Relaxed structures: CaAuF5

In CaAuF5, every Ca atom was replaced by Sr or Ba. Each began in the structure of CaAuF5, and the atoms and the lattice relaxed within its symmetry.

CaAuF5 (P-1), relaxed in optPBE-vdW (VASP):
{"group": "P-1", "cell": {"a": 4.32, "b": 5.055, "c": 6.016, "alpha": 92.99, "beta": 101.57, "gamma": 108.69}, "sites": [["Au", "1g", 0, 0.5, 0.5], ["Ca", "1a", 0, 0, 0], ["F", "1d", 0.5, 0, 0], ["F", "2i", 0.1175, 0.3995, 0.808], ["F", "2i", 0.2044, 0.2448, 0.3769]]}

CaAuF5 (P-1), relaxed in B3LYP (our DFT code) (doubtful: it relaxed to a cell whose proportions differ from the given one's by over 8%):
{"group": "P-1", "cell": {"a": 4.341, "b": 5.714, "c": 5.874, "alpha": 93.83, "beta": 103.09, "gamma": 104.82}, "sites": [["Au", "1g", 0, 0.5, 0.5], ["Ca", "1a", 0, 0, 0], ["F", "1d", 0.5, 0, 0], ["F", "2i", 0.0257, 0.3021, 0.7538], ["F", "2i", 0.197, 0.2977, 0.3333]]}

SrAuF5 (P-1), relaxed in HSE06 (our DFT code):
{"group": "P-1", "cell": {"a": 4.607, "b": 4.781, "c": 6.374, "alpha": 97.95, "beta": 105.21, "gamma": 99.0}, "sites": [["Au", "1g", 0, 0.5, 0.5], ["F", "1d", 0.5, 0, 0], ["F", "2i", 0.0366, 0.4249, 0.7931], ["F", "2i", 0.2083, 0.2038, 0.4192], ["Sr", "1a", 0, 0, 0]]}

SrAuF5 (P-1), held on the lattice of CaAuF5, relaxed in PBEsol (our DFT code):
{"group": "P-1", "cell": {"a": 4.279, "b": 5.231, "c": 5.907, "alpha": 93.23, "beta": 101.11, "gamma": 107.98}, "sites": [["Au", "1g", 0, 0.5, 0.5], ["F", "1d", 0.5, 0, 0], ["F", "2i", 0.1103, 0.4229, 0.8134], ["F", "2i", 0.211, 0.2502, 0.3998], ["Sr", "1a", 0, 0, 0]]}

SrAuF5 (P-1), held on the lattice of CaAuF5, relaxed in optPBE-vdW (VASP):
{"group": "P-1", "cell": {"a": 4.321, "b": 5.069, "c": 6.009, "alpha": 92.86, "beta": 101.36, "gamma": 108.99}, "sites": [["Au", "1g", 0, 0.5, 0.5], ["F", "1d", 0.5, 0, 0], ["F", "2i", 0.1298, 0.4453, 0.8196], ["F", "2i", 0.2191, 0.2393, 0.4099], ["Sr", "1a", 0, 0, 0]]}

SrAuF5 (P-1), held on the lattice of CaAuF5, relaxed in r2SCAN (our DFT code):
{"group": "P-1", "cell": {"a": 4.29, "b": 5.081, "c": 5.958, "alpha": 93.41, "beta": 101.71, "gamma": 109.5}, "sites": [["Au", "1g", 0, 0.5, 0.5], ["F", "1d", 0.5, 0, 0], ["F", "2i", 0.1128, 0.4355, 0.8153], ["F", "2i", 0.2152, 0.2455, 0.4086], ["Sr", "1a", 0, 0, 0]]}

SrAuF5 (P-1), held on the lattice of CaAuF5, relaxed in HSE06 (our DFT code):
{"group": "P-1", "cell": {"a": 4.315, "b": 5.484, "c": 5.913, "alpha": 93.37, "beta": 101.51, "gamma": 106.77}, "sites": [["Au", "1g", 0, 0.5, 0.5], ["F", "1d", 0.5, 0, 0], ["F", "2i", 0.085, 0.3963, 0.8028], ["F", "2i", 0.2027, 0.2614, 0.3908], ["Sr", "1a", 0, 0, 0]]}

SrAuF5 (P-1), held on the lattice of CaAuF5, relaxed in B3LYP (our DFT code) (doubtful: it relaxed to a cell whose proportions differ from the given one's by over 8%):
{"group": "P-1", "cell": {"a": 4.341, "b": 5.663, "c": 5.907, "alpha": 93.69, "beta": 102.42, "gamma": 105.48}, "sites": [["Au", "1g", 0, 0.5, 0.5], ["F", "1d", 0.5, 0, 0], ["F", "2i", 0.0616, 0.3773, 0.7981], ["F", "2i", 0.2077, 0.2689, 0.3864], ["Sr", "1a", 0, 0, 0]]}
